Relaxed structures: P4/mmm MnAl(001) on Fm-3m NaCl(100)

2 cells of MnAl(001) on 1 of NaCl(100), with [1-10] along [011]; the film is strained by −0.5% and −0.5% in the plane and +0.6% along its normal. The learned potential PET-MAD placed the film on the substrate, for up to three pairs of terminations. DFT then relaxed up to 6 Å on each side of the interface, with the rest of the substrate held and the rest of the film rigid, and the same atoms of each slab alone.

The interface (8 Al, 7 Cl, 8 Mn and 7 Na atoms), relaxed in r2SCAN+rVV10:
30
Lattice="3.9255 0 0 0 3.9255 0 0 0 44.8" pbc="T T F"
Cl 1.966 1.96 6.515
Na 0.003 3.925 6.621
Na 1.974 1.968 9.329
Cl 0.003 3.925 9.36
Na 0 0 12.127
Cl 1.963 1.963 12.127
Cl 0 0 14.903
Na 1.963 1.963 14.903
Na 0 0 17.679
Cl 1.963 1.963 17.679
Cl 0.008 0.008 20.451
Na 1.97 1.97 20.463
Na 0.012 0.012 23.235
Cl 1.979 1.979 23.282
Mn 0.918 0.921 26.381
Mn 2.873 2.876 26.36
Al 2.877 0.919 28.159
Al 0.916 2.88 28.159
Mn 0.915 0.918 29.912
Mn 2.879 2.882 29.918
Al 2.879 0.919 31.673
Al 0.916 2.881 31.673
Mn 0.916 0.919 33.444
Mn 2.879 2.881 33.444
Al 2.879 0.919 35.214
Al 0.916 2.881 35.214
Mn 0.916 0.919 36.984
Mn 2.879 2.881 36.984
Al 2.879 0.919 38.755
Al 0.916 2.881 38.755

The strained slab of P4/mmm MnAl(001) alone (8 Al and 8 Mn atoms), relaxed in r2SCAN+rVV10:
16
Lattice="3.9255 0 0 0 3.9255 0 0 0 25.6" pbc="T T F"
Mn 0.937 0.94 6.595
Mn 2.9 2.903 6.595
Al 2.9 0.94 8.385
Al 0.937 2.903 8.385
Mn 0.937 0.94 10.147
Mn 2.9 2.903 10.147
Al 2.9 0.94 11.915
Al 0.937 2.903 11.915
Mn 0.937 0.94 13.685
Mn 2.9 2.903 13.685
Al 2.9 0.94 15.456
Al 0.937 2.903 15.456
Mn 0.937 0.94 17.226
Mn 2.9 2.903 17.226
Al 2.9 0.94 18.996
Al 0.937 2.903 18.996

The interface (8 Al, 7 Cl, 8 Mn and 7 Na atoms), relaxed in r2SCAN+rVV10:
30
Lattice="3.9255 0 0 0 3.9255 0 0 0 46.08" pbc="T T F"
Cl 1.966 1.96 7.003
Na 0.003 3.925 7.109
Na 1.974 1.968 9.817
Cl 0.003 3.925 9.848
Na 0 0 12.615
Cl 1.963 1.963 12.615
Cl 0 0 15.391
Na 1.963 1.963 15.391
Na 0 0 18.167
Cl 1.963 1.963 18.167
Na 1.95 1.961 20.95
Cl 3.913 3.924 20.93
Na 3.895 0.003 23.676
Cl 1.931 1.967 23.74
Al 3.878 0.017 26.834
Al 1.917 1.98 26.804
Mn 1.914 0.016 28.452
Mn 3.881 1.981 28.452
Al 3.878 0.017 30.201
Al 1.917 1.98 30.212
Mn 1.916 0.017 31.978
Mn 3.879 1.98 31.978
Al 3.879 0.017 33.749
Al 1.916 1.98 33.749
Mn 1.916 0.017 35.519
Mn 3.879 1.98 35.519
Al 3.879 0.017 37.289
Al 1.916 1.98 37.289
Mn 1.916 0.017 39.06
Mn 3.879 1.98 39.06

The strained slab of P4/mmm MnAl(001) alone (8 Al and 8 Mn atoms), relaxed in r2SCAN+rVV10:
16
Lattice="3.9255 0 0 0 3.9255 0 0 0 25.6" pbc="T T F"
Al 3.877 0.015 6.681
Al 1.915 1.978 6.681
Mn 1.915 0.015 8.361
Mn 3.877 1.978 8.361
Al 3.877 0.015 10.139
Al 1.915 1.978 10.139
Mn 1.915 0.015 11.915
Mn 3.877 1.978 11.915
Al 3.877 0.015 13.685
Al 1.915 1.978 13.685
Mn 1.915 0.015 15.456
Mn 3.877 1.978 15.456
Al 3.877 0.015 17.226
Al 1.915 1.978 17.226
Mn 1.915 0.015 18.996
Mn 3.877 1.978 18.996
